Relaxed crystal structures

K2NaMnF6 (I4/m), relaxed in r2SCAN+U:
{"group": "I4/m", "cell": {"a": 5.731, "c": 8.642}, "sites": [["K", "4d", 0, 0.5, 0.25], ["Na", "2a", 0, 0, 0], ["Mn", "2b", 0, 0, 0.5], ["F", "4e", 0, 0, 0.2579], ["F", "8h", 0.2375, 0.3076, 0]]}

K2NaMnF6 (I4/m), relaxed in r2SCAN+U:
{"group": "I4/m", "cell": {"a": 5.927, "c": 8.084}, "sites": [["K", "4d", 0, 0.5, 0.25], ["Na", "2a", 0, 0, 0], ["Mn", "2b", 0, 0, 0.5], ["F", "4e", 0, 0, 0.2738], ["F", "8h", 0.253, 0.2738, 0]]}

KNa2MnF6 (P-1), relaxed in r2SCAN+U:
{"group": "P-1", "cell": {"a": 5.659, "b": 5.786, "c": 9.913, "alpha": 74.36, "beta": 74.41, "gamma": 61.16}, "sites": [["K", "2i", 0.1362, 0.1112, 0.6249], ["Na", "2i", 0.2512, 0.2673, 0.2283], ["Na", "2i", 0.3991, 0.3737, 0.8307], ["Mn", "1a", 0, 0, 0], ["Mn", "1h", 0.5, 0.5, 0.5], ["F", "2i", 0.0162, 0.3119, 0.874], ["F", "2i", 0.1678, 0.6325, 0.6262], ["F", "2i", 0.2223, 0.999, 0.1069], ["F", "2i", 0.3345, 0.424, 0.391], ["F", "2i", 0.337, 0.7608, 0.8726], ["F", "2i", 0.3983, 0.8715, 0.3727]]}

KLi2MnF6 (R-3), relaxed in r2SCAN+U:
{"group": "R-3", "cell": {"a": 5.332, "c": 29.005}, "sites": [["Mn", "3a", 0, 0, 0], ["Mn", "3b", 0, 0, 0.5], ["Li", "6c", 0, 0, 0.2364], ["Li", "6c", 0, 0, 0.1381], ["K", "6c", 0, 0, 0.3842], ["F", "18f", 0.3213, 0.1698, 0.0357], ["F", "18f", 0.3408, 0.3212, 0.5406]]}

KLi2MnF6 (P-3), relaxed in r2SCAN+U:
{"group": "P-3", "cell": {"a": 5.267, "c": 9.563}, "sites": [["Mn", "1a", 0, 0, 0], ["Mn", "1b", 0, 0, 0.5], ["Li", "2d", "1/3", "2/3", 0.7704], ["Li", "2d", "1/3", "2/3", 0.0208], ["K", "2d", "1/3", "2/3", 0.3329], ["F", "6g", 0.3619, 0.3429, 0.115], ["F", "6g", 0.325, 0.1545, 0.3921]]}

KNa2MnF6 (P-3), relaxed in r2SCAN+U:
{"group": "P-3", "cell": {"a": 5.548, "c": 10.146}, "sites": [["Mn", "1a", 0, 0, 0], ["Mn", "1b", 0, 0, 0.5], ["Na", "2d", "1/3", "2/3", 0.7505], ["Na", "2d", "1/3", "2/3", 0.0163], ["K", "2d", "1/3", "2/3", 0.3291], ["F", "6g", 0.3286, 0.3143, 0.1191], ["F", "6g", 0.3108, 0.1367, 0.3993]]}

KLi2MnF6 (P-1), relaxed in r2SCAN+U:
{"group": "P-1", "cell": {"a": 5.442, "b": 5.936, "c": 10.671, "alpha": 105.76, "beta": 70.38, "gamma": 125.73}, "sites": [["Mn", "1a", 0, 0, 0], ["Mn", "1b", 0, 0, 0.5], ["Li", "2i", 0.3288, 0.6978, -0.0344], ["Li", "2i", 0.2084, -0.042, 0.2082], ["K", "2i", 0.3937, 0.6426, 0.3346], ["F", "2i", 0.2795, 0.2515, 0.1392], ["F", "2i", 0.5608, -0.0418, 0.111], ["F", "2i", 0.9464, 0.6868, 0.0846], ["F", "2i", 0.3812, 0.2161, 0.3998], ["F", "2i", 0.8573, 0.1453, 0.4362], ["F", "2i", 0.935, 0.7395, 0.3558]]}

Rb2KMnF6 (I4/m), relaxed in r2SCAN+U:
{"group": "I4/m", "cell": {"a": 6.09, "c": 9.309}, "sites": [["Rb", "4d", 0, 0.5, 0.25], ["K", "2a", 0, 0, 0], ["Mn", "2b", 0, 0, 0.5], ["F", "4e", 0, 0, 0.2734], ["F", "8h", 0.2366, 0.3429, 0]]}
